Relaxed surfaces of Cs2NaVO4 (P21/m)

Miller indices refer to the conventional cell with roughly a = 6.1 Å, b = 6.2 Å, c = 8.4 Å, beta = 92.7°. A slab's termination, or an adsorbate's site, needn't be the most stable one. Unless it was free, the lattice is the bulk crystal's, which may come from another functional.

A (100) slab (8 Cs, 4 Na, 16 O and 4 V atoms), relaxed in r2SCAN+rVV10:
32
Lattice="6.103 0 0 0 8.2605 0 0 0 26.7869" pbc="T T F"
Na 1.526 8.125 8.306
Cs 1.526 3.733 8.442
O 3.163 1.228 8.587
O 5.992 1.228 8.587
V 4.577 1.853 9.316
O 4.577 3.561 9.259
Cs 4.577 6.625 9.564
O 1.526 6.478 9.831
O 4.577 1.349 10.97
Cs 1.526 1.235 11.367
O 1.526 4.254 11.522
V 1.526 5.955 11.479
Cs 4.577 3.955 12.25
O 0.144 6.571 12.296
O 2.907 6.571 12.296
Na 4.577 8.146 12.696
Na 1.526 7.498 14.091
O 3.196 0.812 14.491
O 5.959 0.812 14.491
Cs 1.526 3.428 14.537
V 4.577 1.428 15.308
O 4.577 3.129 15.265
Cs 4.577 6.148 15.42
O 1.526 6.033 15.817
O 4.577 0.905 16.956
Cs 1.526 0.758 17.223
O 1.526 3.822 17.528
V 1.526 5.53 17.471
O 0.111 6.155 18.2
O 2.94 6.155 18.2
Cs 4.577 3.65 18.345
Na 4.577 7.519 18.481

A (100) slab (12 Cs, 6 Na, 24 O and 6 V atoms), relaxed in r2SCAN+rVV10 with the first 22 atoms held:
48
Lattice="6.103 0 0 0 8.2605 0 0 0 32.772" pbc="T T F"
O 0.142 6.466 12.51
O 2.91 6.466 12.51
Na 4.577 8.064 12.612
Na 1.526 7.58 14.175
O 3.193 0.917 14.277
O 5.961 0.917 14.277
Cs 1.526 3.557 14.582
V 4.577 1.468 15.134
O 4.577 3.175 15.207
Cs 4.577 6.201 15.439
O 1.526 6.255 16.04
O 4.577 0.835 16.732
Cs 1.526 0.89 17.333
O 1.526 3.916 17.565
V 1.526 5.623 17.638
Cs 4.577 3.533 18.19
O 0.142 6.174 18.495
O 2.91 6.174 18.495
Na 4.577 7.771 18.597
Na 1.526 7.287 20.16
O 3.193 0.624 20.262
O 5.961 0.624 20.262
Na 1.526 8.089 8.378
O 3.164 1.201 8.525
O 5.991 1.201 8.525
Cs 1.526 3.713 8.501
V 4.577 1.805 9.267
O 4.577 3.517 9.26
Cs 4.577 6.555 9.599
O 1.526 6.533 10.021
O 4.577 1.249 10.903
Cs 1.526 1.229 11.433
O 1.526 4.223 11.571
V 1.526 5.921 11.64
Cs 4.577 3.853 12.243
Cs 1.526 3.238 20.529
V 4.577 1.17 21.132
O 4.577 2.868 21.201
Cs 4.577 5.861 21.339
O 1.526 5.842 21.869
O 4.577 0.558 22.751
Cs 1.526 0.536 23.173
O 1.526 3.573 23.512
V 1.526 5.286 23.505
O 0.112 5.889 24.247
O 2.94 5.889 24.247
Cs 4.577 3.377 24.271
Na 4.577 7.262 24.394
